Relaxed point defects in CuCd2AlS4 (I-42m)

Each is one defect in a periodic cell, named by the atoms that it adds and removes. Nearby atoms may have rearranged, and its site needn't be the most stable one. Unless it was free, the lattice is the bulk crystal's, which may come from another functional.

Cd in place of one S atom (Al6Cd13Cu6S23, charge +2), relaxed in r2SCAN:
48
Lattice="2.7741 -8.3224 -5.6259 2.7741 8.3224 -5.6259 8.3224 -2.7741 5.6259" pbc="T T T"
Cd 5.557 -2.834 -8.489
S 6.907 -4.202 -6.881
S 4.098 -1.448 -6.937
S 9.658 -1.335 -6.873
S 4.229 4.111 -6.859
Cd 7.13 1.594 -6.544
Al 5.553 -5.54 -5.665
Cu 8.299 -2.809 -5.671
Al 5.255 -0.288 -5.467
S 9.73 -4.185 -4.463
S 6.909 -1.372 -4.452
S 12.403 -1.382 -4.468
S 4.168 6.861 -4.471
S 6.926 -6.865 -4.44
S 4.236 -4.149 -4.439
S 4.158 1.332 -4.425
S 9.706 1.328 -4.41
S 6.885 4.155 -4.411
Cd 5.634 -8.409 -3.012
Cd 2.679 -5.455 -3.024
Cd 11.031 -2.761 -2.853
Cd 8.39 -5.56 -2.846
Cd 5.556 -2.775 -2.781
Cd 8.283 -0.021 -2.772
Cd 5.538 2.713 -2.789
Cd 11.109 2.766 -2.787
Cd 8.333 5.548 -2.783
Cd 2.721 -0.004 -2.749
S 7.074 -4.075 -1.258
S 9.676 -6.98 -1.219
S 4.147 -1.418 -1.207
S 9.704 -1.398 -1.216
S 1.39 1.432 -1.192
S 6.952 1.398 -1.202
S 9.686 4.119 -1.221
Al 8.296 -8.323 -0.059
Cu 11.059 -5.571 0.002
Al 2.786 -2.792 -0.049
Al 8.376 -2.73 0.031
Cu 5.55 -0.002 0.016
Cu 11.083 0.005 -0.011
Al 8.321 2.766 -0.012
Cu 11.085 5.543 -0.015
Cu 5.97 -5.128 0.377
S 9.691 -4.138 1.236
S 6.955 -1.431 1.224
S 9.666 1.399 1.187
Cd 8.324 -0.003 2.797

Cd in place of one S atom (Al6Cd13Cu6S23, charge -2), relaxed in r2SCAN:
48
Lattice="2.7741 -8.3224 -5.6259 2.7741 8.3224 -5.6259 8.3224 -2.7741 5.6259" pbc="T T T"
Cd 5.545 -2.764 -8.449
Cd 7.351 0.047 -8.218
S 6.96 -4.243 -6.928
S 4.046 -1.465 -6.87
S 4.407 4.001 -6.919
S 9.453 -1.094 -6.844
Cd 6.947 1.989 -6.3
Al 5.729 -0.286 -5.755
Al 5.585 -5.539 -5.662
Al 5.572 5.479 -5.653
Cu 8.318 -2.78 -5.648
Al 10.939 0.083 -5.633
Cu 2.912 2.749 -5.625
S 4.196 -4.064 -4.652
S 4.097 6.779 -4.603
S 12.291 -1.326 -4.522
S 4.251 1.203 -4.462
S 6.739 -6.981 -4.374
S 9.723 -4.224 -4.416
S 6.892 -1.587 -4.253
S 9.774 1.462 -4.254
S 6.961 4.422 -4.183
Cd 3.211 -5.899 -3.195
Cd 8.193 -5.604 -2.902
Cd 5.579 2.692 -2.937
Cd 11.099 -2.754 -2.826
Cd 2.82 0.041 -2.781
Cd 8.268 -0.03 -2.843
Cd 5.412 -2.974 -2.73
Cd 11.234 2.734 -2.621
S 9.608 4.14 -1.253
S 9.567 -6.958 -1.248
S 7.117 -4.036 -1.179
S 4.145 -1.438 -1.192
S 9.725 -1.356 -1.198
S 1.391 1.435 -1.218
S 6.938 1.396 -1.213
Cu 11.03 -11.069 -0.041
Cu 10.888 -5.499 -0.042
Al 8.304 2.76 -0.014
Al 8.388 -2.677 0.062
Cu 5.484 0.057 0.064
Cu 5.947 -5.035 0.461
S 9.696 1.399 1.161
S 9.652 -4.095 1.303
S 6.967 -1.364 1.26
Cd 8.337 0.071 2.831
Cd 5.481 -2.458 3.049

Cd in place of one S atom (Al6Cd13Cu6S23, charge -4), relaxed in r2SCAN:
48
Lattice="2.7741 -8.3224 -5.6259 2.7741 8.3224 -5.6259 8.3224 -2.7741 5.6259" pbc="T T T"
Cd 5.552 -2.61 -8.41
S 6.999 -4.105 -7.012
S 4.334 4.076 -6.867
S 9.56 -1.351 -6.796
S 4.18 -1.229 -6.844
Cd 7.199 1.682 -6.7
Al 5.604 -5.468 -5.843
Al 10.951 0.012 -5.662
Cu 8.299 -2.791 -5.457
Al 5.713 -0.013 -5.521
Cu 2.924 2.872 -5.529
S 7.025 -6.838 -4.837
S 4.223 -4.073 -4.797
S 4.144 6.808 -4.602
S 12.217 -1.442 -4.532
S 9.634 -4.375 -4.334
S 4.207 1.326 -4.297
S 9.782 1.439 -4.308
S 7.051 4.326 -4.302
S 6.705 -1.591 -4.218
Cd 3.14 -6.057 -3.375
Cd 5.275 -8.068 -3.215
Cd 8.281 -0.173 -2.954
Cd 5.671 2.767 -2.863
Cd 10.92 -2.852 -2.831
Cd 2.899 -0.055 -2.68
Cd 11.242 2.713 -2.697
Cd 7.14 -6.235 -2.173
Cd 4.828 -4.003 -2.19
S 7.371 -3.717 -1.337
S 7.11 1.404 -1.301
S 1.378 1.452 -1.322
S 9.674 4.11 -1.252
S 9.515 -6.903 -1.207
S 4.243 -1.584 -1.242
S 9.844 -1.226 -1.165
Cu 11.001 -5.424 -0.117
Cu 5.672 -0.07 -0.144
Al 2.825 -2.848 -0.028
Al 8.295 2.824 0.029
Cu 6.049 -5.034 0.09
Al 8.521 -2.576 0.085
S 9.709 1.501 1.244
S 9.734 -4.065 1.304
S 7.038 -1.325 1.283
Cd 8.265 0.208 2.864
Cd 5.557 -2.572 2.97
Cu 8.278 -2.714 5.542

Cd in place of one S atom (Al6Cd13Cu6S23, charge -1, atomic moments summing to 0.4 μB), relaxed in r2SCAN:
48
Lattice="2.7741 -8.3224 -5.6259 2.7741 8.3224 -5.6259 8.3224 -2.7741 5.6259" pbc="T T T"
Cd 5.521 -2.684 -8.423
S 9.434 -1.084 -6.954
S 6.928 -4.144 -6.918
S 4.458 3.915 -6.905
S 4.08 -1.371 -6.817
Cd 7.022 1.633 -6.377
Al 5.573 -5.454 -5.677
Cu 8.29 -2.695 -5.673
Al 10.926 0.073 -5.691
Cu 2.852 2.81 -5.611
Al 5.573 5.424 -5.627
Al 5.421 -0.09 -5.438
S 12.239 -1.367 -4.563
S 6.949 -6.848 -4.537
S 4.155 -4.108 -4.537
S 9.729 -4.138 -4.467
S 4.148 6.794 -4.541
S 6.813 -1.514 -4.279
S 9.749 1.411 -4.291
S 6.957 4.259 -4.254
S 4.011 1.284 -4.237
Cd 3.12 -6.033 -3.207
Cd 5.136 -7.964 -3.082
Cd 8.298 -5.52 -2.884
Cd 11.063 -2.729 -2.794
Cd 8.259 -0.054 -2.834
Cd 5.532 2.708 -2.836
Cd 5.434 -2.939 -2.72
Cd 2.668 -0.065 -2.625
Cd 11.244 2.612 -2.636
Cd 8.221 5.739 -2.633
S 9.663 4.111 -1.285
S 9.589 -6.948 -1.245
S 7.116 -4.033 -1.194
S 9.704 -1.347 -1.164
S 6.973 1.412 -1.214
S 4.143 -1.474 -1.14
S 1.357 1.481 -1.145
Cu 10.958 -5.509 -0.022
Cu 5.59 -0.024 0.009
Al 8.318 2.799 -0.019
Cu 11.025 5.533 -0.022
Al 8.391 -2.703 0.088
Cu 5.91 -5.146 0.331
S 9.689 1.461 1.199
S 9.639 -4.149 1.315
S 6.966 -1.405 1.29
Cd 8.336 0.066 2.824

Cd in place of one S atom (Al6Cd13Cu6S23, charge -3, atomic moments summing to 0.6 μB), relaxed in r2SCAN:
48
Lattice="2.7741 -8.3224 -5.6259 2.7741 8.3224 -5.6259 8.3224 -2.7741 5.6259" pbc="T T T"
Cd 5.536 -2.653 -8.402
S 6.985 -4.128 -6.974
S 9.5 -1.226 -6.899
S 4.443 4.014 -6.935
S 4.171 -1.26 -6.836
Cd 7.145 1.696 -6.681
Al 5.614 -5.473 -5.774
Al 10.94 0.032 -5.667
Cu 2.963 2.905 -5.56
Cu 8.302 -2.731 -5.511
Al 5.667 -0.028 -5.494
S 7.019 -6.862 -4.713
S 4.19 -4.101 -4.71
S 12.161 -1.477 -4.569
S 4.131 6.753 -4.613
S 9.621 -4.33 -4.387
S 4.188 1.333 -4.292
S 9.755 1.448 -4.331
S 7.061 4.296 -4.314
S 6.714 -1.587 -4.226
Cd 3.142 -6.169 -3.468
Cd 5.226 -8.103 -3.221
Cd 8.27 -0.167 -2.929
Cd 5.658 2.762 -2.854
Cd 10.889 -2.877 -2.803
Cd 2.894 -0.056 -2.666
Cd 11.255 2.669 -2.698
Cd 7.206 -6.111 -2.209
Cd 4.922 -3.923 -2.218
S 7.411 -3.667 -1.326
S 7.082 1.399 -1.284
S 1.399 1.461 -1.273
S 9.673 4.095 -1.284
S 9.51 -6.899 -1.216
S 4.257 -1.567 -1.216
S 9.867 -1.202 -1.161
Cu 10.993 -5.435 -0.098
Cu 5.679 -0.059 -0.099
Cu 6.036 -5.04 0.032
Al 2.846 -2.868 -0.035
Al 8.29 2.829 0.018
Al 8.559 -2.542 0.12
S 9.71 1.496 1.221
S 9.739 -4.07 1.324
S 7.049 -1.324 1.313
Cd 8.298 0.205 2.874
Cd 5.537 -2.576 2.97
Cu 8.276 -2.743 5.525

Cd in place of one Al atom (Al5Cd13Cu6S24, charge -1), loosely relaxed in r2SCAN:
48
Lattice="2.7741 -8.3224 -5.6259 2.7741 8.3224 -5.6259 8.3224 -2.7741 5.6259" pbc="T T T"
Cd 5.525 -2.791 -8.468
S 4.021 -1.521 -6.966
S 7.076 1.518 -6.961
S 9.716 -1.374 -6.863
S 6.89 -4.169 -6.84
S 4.197 4.189 -6.847
Al 5.537 -5.52 -5.633
Cu 8.351 -2.82 -5.636
Cu 13.853 -2.785 -5.608
Cd 5.551 -0.01 -5.636
Al 11.053 -0.028 -5.626
Al 5.553 5.532 -5.623
S 6.924 -6.889 -4.466
S 4.181 -4.163 -4.433
S 9.731 -4.232 -4.444
S 12.425 -1.355 -4.41
S 9.738 1.342 -4.393
S 6.918 4.195 -4.402
S 4.198 6.889 -4.419
S 7.065 -1.515 -4.282
S 4.048 1.502 -4.274
Cd 5.563 -8.297 -2.856
Cd 2.79 -5.543 -2.841
Cd 8.308 -5.547 -2.823
Cd 5.565 -2.807 -2.791
Cd 11.067 -2.804 -2.841
Cd 2.767 0.022 -2.762
Cd 8.352 -0.043 -2.774
Cd 5.539 2.793 -2.79
Cd 11.1 2.762 -2.812
S 9.62 -7.012 -1.228
S 7.024 -4.119 -1.185
S 4.134 -1.438 -1.204
S 9.738 -1.421 -1.179
S 1.38 1.432 -1.175
S 6.973 1.412 -1.234
S 9.68 4.125 -1.217
Cu 11.005 -5.597 -0.023
Cu 5.611 -5.504 0.013
Al 8.372 -2.765 0.014
Cu 5.563 -0.012 -0.02
Cu 11.085 0.055 0.018
Al 8.314 2.764 -0.019
S 9.691 -4.133 1.248
S 6.984 -1.421 1.21
S 9.643 1.414 1.191
Cd 5.558 -2.768 2.81
Cd 8.327 0.007 2.816

Al in place of one S atom (Al7Cd12Cu6S23, charge +1), relaxed in r2SCAN:
48
Lattice="2.7741 -8.3224 -5.6259 2.7741 8.3224 -5.6259 8.3224 -2.7741 5.6259" pbc="T T T"
Cu 5.53 -0.031 -11.216
Cd 5.515 -2.69 -8.41
S 9.576 -1.205 -7.003
S 6.952 -4.091 -6.884
S 4.187 -1.233 -6.823
S 4.431 3.897 -6.802
Al 6.241 2.283 -6.24
Al 5.595 -5.442 -5.697
Cu 8.347 -2.671 -5.676
Al 5.542 5.512 -5.594
Cu 2.795 2.763 -5.528
Al 5.369 0.064 -5.36
S 4.195 -4.058 -4.578
S 6.903 -6.859 -4.5
S 9.76 -4.111 -4.479
S 12.329 -1.355 -4.517
S 6.878 3.999 -4.451
S 6.865 -1.346 -4.4
S 9.677 1.292 -4.412
S 4.224 6.89 -4.405
S 3.906 1.274 -4.111
Cd 3.293 -6.041 -3.328
Cd 8.354 -5.534 -2.936
Cd 5.295 -7.939 -2.796
Cd 5.48 -2.793 -2.841
Cd 11.06 -2.715 -2.802
Cd 8.263 -0.07 -2.758
Cd 11.167 2.55 -2.783
Cd 5.451 2.647 -2.698
Cd 8.33 5.579 -2.705
Cd 2.538 -0.144 -2.562
S 9.641 -6.918 -1.262
S 7.047 -4.065 -1.298
S 9.751 4.05 -1.27
S 6.986 1.401 -1.168
S 4.137 -1.483 -1.149
S 9.688 -1.394 -1.144
S 1.34 1.5 -1.124
Al 8.258 -8.296 -0.118
Cu 11.042 -5.448 -0.092
Cu 5.546 -0.011 0.022
Al 8.341 2.795 0.007
Al 8.345 -2.77 0.052
Cu 5.916 -5.286 0.195
S 6.93 -1.454 1.248
S 9.688 1.457 1.238
S 9.631 -4.206 1.268
Cd 8.312 0.021 2.799

Al in place of one S atom (Al7Cd12Cu6S23, charge +3), loosely relaxed in r2SCAN:
48
Lattice="2.7741 -8.3224 -5.6259 2.7741 8.3224 -5.6259 8.3224 -2.7741 5.6259" pbc="T T T"
Cd 5.55 -2.804 -8.5
Cd 5.847 2.295 -8.526
S 4.105 -1.466 -6.911
S 9.71 -1.394 -6.862
S 4.27 4.189 -6.919
S 6.871 -4.147 -6.845
Al 5.588 2.559 -5.897
Cu 2.832 2.79 -5.689
Al 5.532 -5.517 -5.641
Cu 2.783 -2.882 -5.613
Cu 8.335 -2.83 -5.647
Al 5.399 -0.216 -5.645
S 6.78 4.02 -4.55
S 6.972 -6.814 -4.467
S 9.772 -4.225 -4.491
S 6.923 -1.358 -4.511
S 12.423 -1.399 -4.451
S 9.66 1.294 -4.512
S 4.159 -4.265 -4.352
S 4.247 1.345 -4.406
S 4.196 6.935 -4.425
Cd 5.873 -8.476 -3.068
Cd 5.55 -2.78 -2.874
Cd 11.052 -2.802 -2.869
Cd 8.406 -5.525 -2.821
Cd 8.332 -0.064 -2.837
Cd 2.62 -0.072 -2.68
Cd 5.565 2.733 -2.559
S 7.057 -4.042 -1.289
S 9.69 -6.987 -1.235
S 4.188 -1.396 -1.232
S 9.746 -1.401 -1.236
S 7.036 1.325 -1.197
S 1.382 1.463 -1.204
S 9.812 4.011 -1.219
Al 8.341 -8.334 -0.053
Al 2.766 -2.673 -0.066
Al 8.39 -2.734 -0.013
Cu 5.554 0.009 0.022
Al 8.373 2.722 -0.009
Cu 5.898 -5.222 0.209
S 9.748 -4.127 1.179
S 6.942 -1.461 1.202
S 9.724 1.363 1.187
Cd 8.265 -5.573 2.607
Cd 8.312 0.007 2.763
Cd 5.781 -2.729 2.992
Cu 8.327 -2.755 5.606

Al in place of one S atom (Al7Cd12Cu6S23, charge +5), loosely relaxed in r2SCAN:
48
Lattice="2.7741 -8.3224 -5.6259 2.7741 8.3224 -5.6259 8.3224 -2.7741 5.6259" pbc="T T T"
Cd 5.652 -2.845 -8.576
S 4.134 -1.441 -7.135
S 4.317 4.059 -6.962
S 6.924 -4.156 -6.903
S 9.659 -1.402 -6.929
Cu 8.371 -2.871 -5.696
Al 5.612 -5.486 -5.642
Cu 2.918 -2.703 -5.621
Al 5.313 2.758 -5.499
Al 5.085 -0.799 -5.313
S 12.37 -1.43 -4.577
S 9.607 1.216 -4.558
S 9.802 -4.238 -4.534
S 6.988 -1.455 -4.492
S 6.79 4.011 -4.488
S 4.213 6.892 -4.538
S 7.022 -6.756 -4.437
S 4.416 -3.998 -4.408
S 4.263 1.168 -4.436
Cd 2.533 -5.201 -3.554
Cd 5.95 -8.565 -3.246
Cd 11.001 -2.74 -2.949
Cd 8.493 -5.499 -2.804
Cd 8.33 -0.082 -2.834
Cd 5.77 -2.769 -2.657
Cd 2.484 -0.119 -2.473
Cd 5.571 2.579 -2.412
S 9.726 -1.452 -1.256
S 9.735 -6.931 -1.154
S 7.137 -4.14 -1.151
S 4.249 -1.369 -1.215
S 9.865 3.959 -1.212
S 7.094 1.234 -1.136
S 1.364 1.559 -1.135
Al 8.284 -8.344 -0.168
Al 2.839 -2.673 -0.111
Cu 11.009 -0.024 -0.084
Al 8.409 2.69 -0.003
Al 8.421 -2.736 0.051
Cu 5.578 0.006 0.125
Cu 5.84 -5.277 0.259
S 9.813 -4.123 1.243
S 9.751 1.337 1.197
S 6.969 -1.476 1.261
Cd 8.068 -5.47 2.435
Cd 8.3 0.063 2.79
Cd 5.848 -2.7 3.099
Cu 8.344 -2.77 5.538

Al in place of one S atom (Al7Cd12Cu6S23, charge -1), relaxed in r2SCAN:
48
Lattice="2.7741 -8.3224 -5.6259 2.7741 8.3224 -5.6259 8.3224 -2.7741 5.6259" pbc="T T T"
Cd 5.534 -2.729 -8.454
S 6.949 -4.166 -6.932
S 9.412 -1.044 -6.921
S 4.482 3.905 -6.907
S 4.076 -1.446 -6.846
Al 7.146 1.496 -6.48
Al 5.591 -5.482 -5.699
Cu 8.312 -2.714 -5.664
Al 10.943 0.077 -5.653
Al 5.497 -0.144 -5.584
Cu 2.867 2.777 -5.624
Al 5.632 5.412 -5.64
S 12.289 -1.377 -4.555
S 4.139 6.753 -4.598
S 6.94 -6.879 -4.532
S 4.182 -4.164 -4.517
S 9.733 -4.176 -4.469
S 6.842 -1.516 -4.297
S 4.134 1.276 -4.338
S 9.803 1.436 -4.256
S 7.01 4.277 -4.261
Cd 5.072 -8.003 -3.17
Cd 3.082 -5.976 -3.082
Cd 8.284 -5.541 -2.865
Cd 5.58 2.719 -2.876
Cd 11.084 -2.767 -2.817
Cd 8.301 -0.059 -2.848
Cd 5.483 -2.947 -2.73
Cd 2.766 -0.033 -2.706
Cd 11.279 2.653 -2.628
Cd 8.2 5.775 -2.623
S 9.651 4.121 -1.296
S 9.601 -6.976 -1.246
S 7.126 -4.055 -1.176
S 4.165 -1.471 -1.172
S 9.729 -1.375 -1.181
S 6.984 1.396 -1.236
S 1.399 1.454 -1.197
Cu 10.973 -5.57 -0.011
Cu 5.603 -0.029 -0.008
Al 8.325 2.781 -0.039
Cu 5.751 -5.319 0.129
Al 8.404 -2.716 0.081
S 9.7 1.428 1.166
S 9.683 -4.146 1.303
S 6.979 -1.412 1.281
Cd 8.343 0.054 2.809
Cu 8.266 -2.777 5.563

Al in place of one S atom (Al7Cd12Cu6S23, charge -3), relaxed in r2SCAN:
48
Lattice="2.7741 -8.3224 -5.6259 2.7741 8.3224 -5.6259 8.3224 -2.7741 5.6259" pbc="T T T"
Cd 5.561 -2.611 -8.439
Cd 5.725 2.462 -8.296
Cd 7.945 0.444 -7.821
S 6.843 -4.197 -6.887
S 4.107 -1.37 -6.801
S 9.695 -1.411 -6.753
S 4.13 4.318 -6.764
Al 6.958 2.175 -6.095
Al 5.722 0.038 -5.762
Al 5.483 -5.549 -5.669
Cu 8.265 -2.826 -5.566
Al 11.114 -0.132 -5.601
Cu 2.815 2.832 -5.576
Al 5.402 5.684 -5.54
S 6.763 -6.982 -4.512
S 4.054 -4.243 -4.521
S 9.694 -4.258 -4.366
S 12.468 -1.425 -4.398
S 4.07 1.283 -4.401
S 6.769 -1.539 -4.328
S 6.756 4.378 -4.314
S 4.191 7.098 -4.328
S 9.977 1.252 -4.249
Cd 8.193 -0.017 -2.967
Cd 8.143 -5.687 -2.906
Cd 5.437 2.75 -2.907
Cd 5.351 -2.985 -2.776
Cd 11.076 -2.773 -2.789
Cd 2.742 0.004 -2.768
S 7.141 -3.986 -1.264
S 9.697 -1.273 -1.253
S 1.313 1.427 -1.253
S 6.941 1.449 -1.285
S 9.583 -7.01 -1.243
S 4.089 -1.441 -1.205
S 9.587 4.171 -1.247
Cu 6.488 -6.048 -0.532
Cu 11 -5.569 -0.053
Cu 5.501 0.054 -0.069
Al 8.407 -2.645 -0.02
Al 8.274 2.792 -0.026
Cu 11.052 5.508 -0.001
S 9.648 -4.089 1.199
S 6.965 -1.358 1.183
S 9.663 1.506 1.218
Cd 5.48 -2.638 2.812
Cd 8.314 0.075 2.78
Cd 8.374 -5.456 2.892

Al in place of one S atom (Al7Cd12Cu6S23, charge +2, atomic moments summing to 0.5 μB), relaxed in r2SCAN:
48
Lattice="2.7741 -8.3224 -5.6259 2.7741 8.3224 -5.6259 8.3224 -2.7741 5.6259" pbc="T T T"
Cu 5.553 0.005 -11.227
Cd 5.554 -2.765 -8.486
S 6.914 -4.125 -6.862
S 4.15 -1.394 -6.879
S 9.651 -1.294 -6.949
S 4.347 4.08 -6.93
Al 5.671 2.451 -5.948
Al 5.578 -5.494 -5.658
Cu 8.372 -2.769 -5.679
Cu 2.86 2.782 -5.654
Al 5.415 -0.135 -5.549
S 6.808 3.969 -4.554
S 6.951 -6.877 -4.496
S 9.781 -4.188 -4.491
S 6.92 -1.372 -4.468
S 12.401 -1.366 -4.466
S 9.671 1.283 -4.487
S 4.173 -4.217 -4.432
S 4.229 6.897 -4.435
S 4.133 1.331 -4.295
Cd 3.355 -6.238 -3.08
Cd 8.383 -5.557 -2.896
Cd 5.525 -2.809 -2.869
Cd 11.082 -2.772 -2.855
Cd 5.481 -8.129 -2.849
Cd 8.327 -0.078 -2.813
Cd 2.614 -0.077 -2.657
Cd 5.535 2.692 -2.592
S 9.678 -6.967 -1.259
S 7.074 -4.065 -1.308
S 9.781 4.043 -1.255
S 4.179 -1.435 -1.222
S 9.743 -1.409 -1.206
S 7.039 1.343 -1.188
S 1.382 1.471 -1.178
Al 8.321 -8.333 -0.087
Al 2.775 -2.734 -0.052
Cu 11.104 -5.606 -0.029
Al 8.389 -2.765 -0.002
Cu 5.566 -0.011 0.008
Al 8.376 2.749 -0.009
Cu 5.915 -5.264 0.177
S 9.727 -4.16 1.205
S 6.953 -1.474 1.204
S 9.725 1.388 1.191
Cd 8.297 -5.632 2.67
Cd 8.323 0.004 2.77
Cd 5.674 -2.713 2.951

Al in place of one S atom (Al7Cd12Cu6S23, charge -2, atomic moments summing to 0.5 μB), relaxed in r2SCAN:
48
Lattice="2.7741 -8.3224 -5.6259 2.7741 8.3224 -5.6259 8.3224 -2.7741 5.6259" pbc="T T T"
Cd 5.789 2.358 -8.59
Cd 5.558 -2.684 -8.438
S 6.932 -4.182 -6.924
S 9.555 -1.219 -6.881
S 4.361 4.04 -6.867
S 4.074 -1.435 -6.832
Al 7.132 1.559 -6.559
Al 5.568 -5.503 -5.691
Al 5.531 -0.066 -5.651
Al 10.972 0.022 -5.655
Cu 8.305 -2.748 -5.63
Cu 2.86 2.796 -5.599
Al 5.594 5.452 -5.626
S 6.927 -6.905 -4.554
S 4.164 6.817 -4.553
S 4.147 -4.196 -4.528
S 12.327 -1.387 -4.541
S 9.727 -4.209 -4.428
S 6.814 -1.511 -4.318
S 4.119 1.281 -4.333
S 9.811 1.413 -4.298
S 6.996 4.288 -4.286
Cd 5.157 -8.053 -2.994
Cd 8.23 -5.578 -2.86
Cd 8.289 -0.058 -2.902
Cd 5.573 2.733 -2.894
Cd 5.46 -2.971 -2.766
Cd 11.108 -2.762 -2.818
Cd 2.773 -0.038 -2.711
Cd 11.237 2.69 -2.677
Cd 8.279 5.718 -2.669
S 6.995 1.402 -1.257
S 9.655 4.1 -1.263
S 9.592 -6.981 -1.248
S 7.126 -4.032 -1.189
S 4.167 -1.482 -1.184
S 9.739 -1.341 -1.208
S 1.384 1.436 -1.206
Cu 10.974 -5.577 -0.014
Al 8.425 -2.695 0.038
Cu 5.606 -0.029 -0.035
Al 8.316 2.771 -0.019
Cu 11.045 5.532 -0.049
Cu 5.766 -5.311 0.117
S 7.001 -1.402 1.248
S 9.696 1.445 1.201
S 9.679 -4.125 1.274
Cd 8.338 0.057 2.817

Al in place of one Cu atom (Al7Cd12Cu5S24, charge +2), loosely relaxed in r2SCAN:
48
Lattice="2.7741 -8.3224 -5.6259 2.7741 8.3224 -5.6259 8.3224 -2.7741 5.6259" pbc="T T T"
Cd 5.491 -2.811 -8.359
S 6.888 -4.229 -6.83
S 4.183 -1.357 -6.81
S 9.732 -1.395 -6.841
S 6.907 1.353 -6.798
S 4.164 4.195 -6.837
Al 5.552 -5.545 -5.572
Cu 8.288 -2.789 -5.624
Al 5.542 -0.005 -5.593
Cu 2.774 2.76 -5.62
Cu 8.323 2.777 -5.612
S 6.908 -6.923 -4.418
S 4.169 -4.203 -4.408
S 9.738 -4.181 -4.424
S 6.902 -1.369 -4.41
S 12.503 -1.413 -4.418
S 9.753 1.321 -4.421
S 4.186 1.368 -4.401
S 6.875 4.21 -4.413
S 4.137 6.95 -4.41
Cd 2.819 -0.069 -2.875
Cd 5.584 -8.256 -2.751
Cd 8.316 -5.539 -2.809
Cd 5.557 -2.777 -2.811
Cd 11.047 -2.839 -2.756
Cd 8.316 -0.022 -2.818
Cd 5.551 2.764 -2.808
Cd 2.835 -5.521 -2.743
S 9.694 -6.982 -1.218
S 6.951 -4.145 -1.214
S 4.134 -1.4 -1.207
S 9.692 -1.405 -1.217
S 1.367 1.366 -1.22
S 7.007 1.449 -1.226
S 9.733 4.178 -1.221
Al 8.308 -8.324 -0.055
Al 2.784 -2.781 -0.052
Cu 11.09 -5.555 0.004
Al 8.322 -2.776 -0.038
Cu 5.572 0.032 -0.027
Al 8.317 2.767 0.044
S 9.675 -4.127 1.183
S 6.969 -1.407 1.167
S 9.71 1.428 1.212
Cd 8.381 -5.594 2.734
Cd 5.518 -2.707 2.734
Cd 8.265 0.033 2.742
Al 8.325 -2.776 5.617

Al in place of one Cd atom (Al7Cd11Cu6S24, charge +1), loosely relaxed in r2SCAN:
48
Lattice="2.7741 -8.3224 -5.6259 2.7741 8.3224 -5.6259 8.3224 -2.7741 5.6259" pbc="T T T"
Cu 5.564 0.036 -11.168
Cd 5.55 -2.806 -8.429
Al 5.547 2.768 -8.437
S 6.774 1.431 -7.03
S 4.312 4.088 -7.031
S 6.859 -4.2 -6.763
S 4.173 -1.415 -6.806
S 9.778 -1.361 -6.8
Al 5.49 0.021 -5.656
Cu 2.812 2.77 -5.704
Al 5.522 -5.598 -5.58
Cu 2.761 -2.825 -5.558
Cu 8.323 -2.777 -5.614
S 6.884 -1.314 -4.465
S 9.692 1.373 -4.456
S 6.919 -6.912 -4.387
S 9.78 -4.176 -4.417
S 4.182 1.383 -4.421
S 6.905 4.161 -4.416
S 4.212 6.834 -4.432
S 4.084 -4.329 -4.232
S 12.553 -1.226 -4.239
Cd 5.588 -8.379 -2.833
Cd 8.359 -5.534 -2.812
Cd 11.111 -2.809 -2.775
Cd 5.558 -2.729 -2.827
Cd 2.757 0.017 -2.815
Cd 8.302 0.005 -2.821
Cd 5.52 2.791 -2.773
S 9.714 -6.981 -1.216
S 6.96 -4.123 -1.248
S 4.134 -1.401 -1.223
S 9.675 -1.419 -1.239
S 1.392 1.416 -1.194
S 6.972 1.433 -1.211
S 9.731 4.157 -1.182
Cu 5.498 -5.55 -0.089
Al 8.343 -8.28 0.017
Al 2.821 -2.81 -0.039
Al 8.317 -2.773 -0.016
Cu 5.556 0.008 0.001
Al 8.353 2.778 -0.008
S 9.676 -4.125 1.211
S 6.961 -1.424 1.205
S 9.729 1.404 1.167
Cd 8.279 -5.537 2.775
Cd 5.565 -2.791 2.813
Cd 8.347 -0.002 2.769
